Relaxed structures: Pm-3m BaMoO3(111) on R-3 In6WO12(0001)

3 cells of BaMoO3(111) on 1 of In6WO12(0001), with [1-21] along [11-20]; the film is strained by −3.8% and −3.8% in the plane and +3.2% along its normal. The learned potential PET-MAD placed the film on the substrate, for up to three pairs of terminations. DFT then relaxed up to 6 Å on each side of the interface, with the rest of the substrate held and the rest of the film rigid, and the same atoms of each slab alone.

The interface (15 Ba, 42 In, 15 Mo, 129 O and 7 W atoms), relaxed in r2SCAN+rVV10:
208
Lattice="9.4966 0 0 -4.7483 8.2243 0 0 0 46.08" pbc="T T F"
O 0.8 1.418 6.969
O -3.926 6.826 6.967
O 3.121 8.218 6.966
O 4.019 0.945 7.406
O 6.669 3.01 7.406
O 3.556 4.273 7.407
W -0.002 0.002 7.789
In 6.158 1.032 7.875
In 2.56 2.374 7.878
In 5.523 4.821 7.875
In -0.98 3.371 8.315
In 2.317 5.691 8.317
In -1.34 7.387 8.316
O 1.05 3.849 8.462
O -1.943 5.39 8.46
O 0.891 7.212 8.46
O 1.649 0.221 9.081
O 8.487 1.318 9.083
O 4.113 6.69 9.08
O 5.621 1.386 9.955
O 3.136 2.664 9.956
O 5.486 4.176 9.954
O -0.857 3.708 10.481
O 1.967 5.63 10.483
O -1.109 7.113 10.482
In 1.323 3.699 10.795
In -2.208 5.228 10.795
In 0.884 7.524 10.795
W 4.748 2.743 11.038
In 2.179 0.272 11.183
In 8.172 1.753 11.185
In 3.894 6.205 11.183
O 0.847 1.809 11.566
O -3.605 6.588 11.566
O 2.759 8.055 11.566
O 4.088 1.276 12.06
O 6.347 2.902 12.06
O 3.809 4.046 12.06
O 0.939 4.178 12.923
O -1.599 5.322 12.923
O 0.66 6.948 12.923
O 1.984 0.163 13.434
O 8.363 1.636 13.434
O 3.898 6.425 13.434
In 0.864 2.054 13.787
In -3.401 6.449 13.787
In 2.537 7.945 13.787
W 0 5.483 13.983
In 3.885 0.687 14.18
In 6.959 3.021 14.18
In 3.401 4.517 14.18
O 5.882 1.105 14.532
O 2.764 2.578 14.532
O 5.599 4.541 14.532
O -0.66 4.018 15.043
O 1.599 5.644 15.043
O -0.939 6.787 15.043
O 0.66 1.465 15.906
O -3.809 6.92 15.906
O 3.149 8.063 15.906
O 3.898 0.942 16.417
O 6.732 2.905 16.417
O 3.615 4.378 16.417
In 6.096 0.966 16.77
In 2.537 2.462 16.77
In 5.612 4.796 16.77
W 0 0 16.966
In -0.864 3.428 17.163
In 2.211 5.762 17.163
In -1.347 7.258 17.163
O 1.133 3.846 17.515
O -1.984 5.319 17.515
O 0.851 7.283 17.515
O 1.599 0.161 18.026
O 8.558 1.304 18.026
O 4.088 6.759 18.026
O 5.687 1.437 18.889
O 3.149 2.58 18.889
O 5.408 4.207 18.889
O -0.851 3.683 19.4
O 1.984 5.646 19.4
O -1.133 7.119 19.4
In 1.347 3.708 19.752
In -2.211 5.204 19.752
In 0.864 7.537 19.752
W 4.748 2.741 19.949
In 2.211 0.279 20.145
In 8.149 1.775 20.145
In 3.885 6.17 20.145
O 0.851 1.8 20.498
O -3.615 6.588 20.498
O 2.764 8.061 20.498
O 4.088 1.276 21.009
O 6.347 2.902 21.009
O 3.809 4.046 21.009
O 0.497 6.982 21.862
O 1.111 4.227 22.018
O -1.558 5.027 21.95
O 1.956 0.158 22.338
O 8.423 1.71 22.387
O 3.856 6.415 22.36
In 2.524 7.949 22.747
In 0.94 2.045 22.761
In -3.437 6.477 22.806
In 6.989 3.12 23.02
W -0.007 5.474 23.012
In 3.888 0.547 23.074
In 3.398 4.48 23.068
O 5.858 1.18 23.308
O 2.883 2.51 23.526
O 5.552 4.571 23.499
O -1.308 6.652 23.92
O 1.449 6.279 24.044
O -0.194 4.222 24.335
O 0.875 1.374 24.843
O 5.352 6.955 24.848
O 7.9 0.111 24.866
O 6.974 2.994 25.124
O 3.43 4.582 25.236
O 3.985 0.66 25.301
In 6.08 1.083 25.419
In 2.725 2.382 25.749
In 5.542 4.791 25.733
W 0.029 0.128 25.945
In 2.145 5.951 26.027
In -1.277 6.983 26.147
In -1.03 3.719 26.469
O 0.871 7.288 26.951
O 1.028 4.421 27.126
O 0.15 1.819 27.187
O -3.522 7.55 27.167
O 3.404 7.819 27.254
O 6.173 1.706 27.366
Mo -2.854 5.706 28.116
Mo 1.64 2.929 28.271
Mo 6.553 0.165 28.37
Ba 4.92 2.95 29.201
Ba 0.18 0.157 29.418
O 2.5 1.535 29.363
O 2.599 4.228 29.385
O -2.212 4.254 29.403
Ba 0.158 5.681 29.376
O 4.958 5.673 29.415
O 4.959 0.229 29.465
O -2.142 7.02 29.509
O 2.479 6.971 29.514
O 7.354 1.466 29.598
O 0.18 3.002 29.577
Mo 3.369 5.609 30.547
Mo 3.333 0.207 30.554
Mo -1.452 2.943 30.598
O 1.747 0.199 31.819
Ba 6.501 0.168 31.836
O 4.116 1.571 31.797
Ba 1.749 2.924 31.8
O 6.482 2.931 31.827
O -0.654 4.322 31.829
O 4.145 4.274 31.795
O 1.769 5.628 31.802
Ba -2.998 5.683 31.765
O 4.127 7.023 31.815
O -0.61 7.058 31.82
O -0.632 1.583 31.858
Mo 0.164 0.19 33.025
Mo 4.91 2.92 33.016
Mo 0.169 5.669 33.017
Ba 3.33 0.181 34.205
O 8.079 0.18 34.206
O 0.954 1.552 34.206
O 5.704 1.555 34.206
Ba -1.418 2.923 34.205
O 3.33 2.921 34.206
O 0.956 4.296 34.206
O 5.703 4.293 34.206
O -1.418 5.663 34.206
Ba 3.33 5.664 34.205
O -3.792 7.038 34.206
O 0.954 7.035 34.206
Mo 6.495 0.181 35.379
Mo 1.746 2.922 35.379
Mo -3.002 5.664 35.379
Ba 0.163 0.18 36.642
O 4.915 0.182 36.564
O 2.534 1.559 36.566
O 7.285 1.55 36.568
O 0.167 2.924 36.564
Ba 4.911 2.921 36.642
O -2.215 4.3 36.566
O 2.537 4.292 36.568
Ba 0.163 5.663 36.642
O 4.915 5.665 36.564
O -2.212 7.033 36.568
O 2.534 7.042 36.566
Mo 3.329 0.18 37.919
Mo -1.42 2.921 37.919
Mo 3.329 5.662 37.919
O 1.775 0.181 38.826
O 4.106 1.526 38.824
O -0.641 1.578 38.828
O 6.524 2.923 38.826
O -0.642 4.268 38.824
O 4.107 4.32 38.828
O 1.775 5.664 38.826
O 4.106 7.009 38.824
O -0.641 7.061 38.828
Ba 6.495 0.179 39.106
Ba 1.747 2.92 39.106
Ba -3.002 5.662 39.106

The strained slab of Pm-3m BaMoO3(111) alone (15 Ba, 15 Mo and 45 O atoms), relaxed in r2SCAN+rVV10:
75
Lattice="9.4966 0 0 -4.7483 8.2243 0 0 0 24" pbc="T T F"
Mo 6.513 0.124 6.682
Mo 1.764 2.865 6.682
Mo -2.984 5.607 6.682
O 4.852 0.116 7.436
O 2.588 1.424 7.44
O 7.349 1.572 7.41
O 0.103 2.857 7.436
O -2.16 4.166 7.44
O 2.601 4.313 7.41
O 4.852 5.599 7.436
O 2.588 6.907 7.44
O -2.147 7.055 7.41
Ba 0.18 0.119 7.756
Ba 4.928 2.861 7.756
Ba 0.18 5.602 7.756
Mo 3.344 0.119 8.748
Mo -1.404 2.86 8.748
Mo 3.345 5.602 8.748
O 1.747 0.119 9.984
O -0.605 1.476 9.983
O 4.147 1.507 9.982
O 6.495 2.861 9.984
O -0.601 4.249 9.982
O 4.143 4.218 9.983
O 1.747 5.602 9.984
O -0.605 6.959 9.983
O 4.147 6.99 9.982
Ba 6.511 0.12 10.069
Ba 1.763 2.862 10.069
Ba -2.986 5.603 10.069
Mo 0.182 0.124 11.233
Mo 4.93 2.866 11.233
Mo 0.182 5.607 11.233
Ba 3.348 0.124 12.415
O 8.097 0.123 12.416
O 0.972 1.495 12.416
O 5.722 1.498 12.416
Ba -1.4 2.866 12.415
O 3.348 2.864 12.416
O 0.974 4.24 12.416
O 5.72 4.236 12.416
O -1.4 5.606 12.416
Ba 3.348 5.607 12.415
O -3.775 6.981 12.416
O 0.972 6.978 12.416
Mo 6.512 0.124 13.589
Mo 1.764 2.866 13.589
Mo -2.984 5.607 13.589
O 4.933 0.126 14.774
O 2.551 1.502 14.776
O 7.303 1.493 14.778
O 0.185 2.867 14.774
O -2.197 4.243 14.776
O 2.554 4.235 14.778
O 4.933 5.608 14.774
O -2.194 6.976 14.778
O 2.551 6.985 14.776
Ba 0.18 0.123 14.852
Ba 4.929 2.864 14.852
Ba 0.18 5.606 14.852
Mo 3.346 0.123 16.129
Mo -1.402 2.864 16.129
Mo 3.346 5.606 16.129
O 1.793 0.125 17.036
O -0.623 1.521 17.038
O 4.124 1.47 17.034
O 6.541 2.866 17.036
O -0.624 4.211 17.034
O 4.125 4.263 17.038
O 1.793 5.608 17.036
O -0.623 7.004 17.038
O 4.124 6.952 17.034
Ba 6.513 0.122 17.317
Ba 1.764 2.864 17.317
Ba -2.984 5.605 17.317
